Relaxed surfaces of B5Hf2LiMg (P-3m1)

Miller indices refer to the conventional cell with roughly a = 3.1 Å, c = 24.9 Å. A slab's termination, or an adsorbate's site, needn't be the most stable one. Unless it was free, the lattice is the bulk crystal's, which may come from another functional.

A (10-13) slab (60 B, 24 Hf, 12 Li and 12 Mg atoms), relaxed in r2SCAN:
108
Lattice="3.1244 0 0 1.5622 26.3487 0 0 0 30.4293" pbc="T T F"
B 1.562 16.778 7.707
Hf 3.124 3.461 8.102
B 3.124 16.713 8.137
B 1.562 24.239 8.069
Hf 3.124 22.474 8.214
Mg 3.124 9.603 8.312
B 1.562 1.723 8.389
B 1.562 20.637 8.598
Li 1.562 14.876 8.774
B 3.124 1.294 9.081
Li 3.124 6.411 9.08
B 3.124 20.235 9.286
Hf 3.124 25.655 9.277
B 1.562 4.683 9.477
Mg 1.562 11.862 9.62
Hf 1.562 18.295 9.592
B 1.562 23.72 9.717
B 3.124 16.275 9.935
B 3.124 4.443 10.301
B 3.124 23.429 10.548
Hf 1.562 2.564 10.637
Mg 1.562 8.619 10.736
B 3.124 0.618 10.811
B 1.562 16.014 10.771
Hf 1.562 21.512 10.842
B 3.124 19.583 11.045
Li 3.124 14.302 11.177
Li 1.562 5.536 11.641
B 1.562 0.322 11.663
B 1.562 19.257 11.882
B 3.124 3.882 12.037
Hf 1.562 24.758 11.966
Mg 3.124 10.974 12.105
Hf 3.124 17.333 12.166
B 3.124 22.832 12.258
B 1.562 15.422 12.473
B 1.562 3.587 12.881
Hf 3.124 1.657 13.148
B 1.562 22.523 13.099
Mg 3.124 7.842 13.287
B 3.124 15.114 13.32
Hf 3.124 20.574 13.359
B 3.124 26.079 13.393
B 1.562 18.646 13.611
Li 1.562 13.424 13.672
Li 3.125 4.649 14.214
B 1.562 25.777 14.249
B 3.124 18.343 14.464
Hf 3.124 23.855 14.536
B 1.562 2.976 14.572
Mg 1.562 10.197 14.646
Hf 1.562 16.422 14.746
B 1.562 21.92 14.794
B 3.124 14.511 15.009
B 3.124 2.668 15.42
B 3.124 21.608 15.635
Hf 1.562 0.758 15.684
Mg 1.562 6.982 15.783
B 1.562 14.204 15.858
Hf 1.562 19.672 15.893
B 1.562 25.185 15.965
Li 3.124 12.53 16.215
B 3.124 17.751 16.18
Li 1.562 3.755 16.758
B 3.124 24.882 16.818
B 1.562 17.449 17.037
B 3.124 2.065 17.11
Mg 3.124 9.338 17.143
Hf 1.562 22.954 17.07
Hf 3.124 15.522 17.282
B 3.124 21.004 17.331
B 1.562 13.592 17.548
B 1.562 1.758 17.957
B 1.562 20.696 18.172
Mg 3.124 6.205 18.324
Hf 1.562 26.195 18.263
B 3.124 13.298 18.392
Hf 3.124 18.77 18.463
B 3.124 24.271 18.548
Li 1.562 11.643 18.788
B 1.562 16.858 18.766
Li 3.124 2.877 19.253
B 1.562 23.945 19.384
B 3.124 16.561 19.619
Hf 3.124 22.016 19.588
B 1.562 1.165 19.658
Mg 1.562 8.561 19.693
Hf 1.562 14.616 19.792
B 1.562 20.099 19.881
B 3.124 12.736 20.129
B 3.124 0.904 20.494
B 3.124 19.808 20.713
Mg 1.562 5.317 20.809
Hf 3.124 25.233 20.837
B 1.562 12.496 20.952
B 1.562 23.293 21.144
Hf 1.562 17.873 21.152
Li 3.124 10.768 21.349
B 3.124 15.885 21.348
Li 1.562 2.303 21.656
B 3.124 22.891 21.832
B 1.562 15.456 22.04
Mg 3.125 7.576 22.117
Hf 1.562 21.054 22.215
B 3.124 0.467 22.293
Hf 3.124 13.718 22.327
B 3.124 19.288 22.361
B 1.562 0.401 22.722
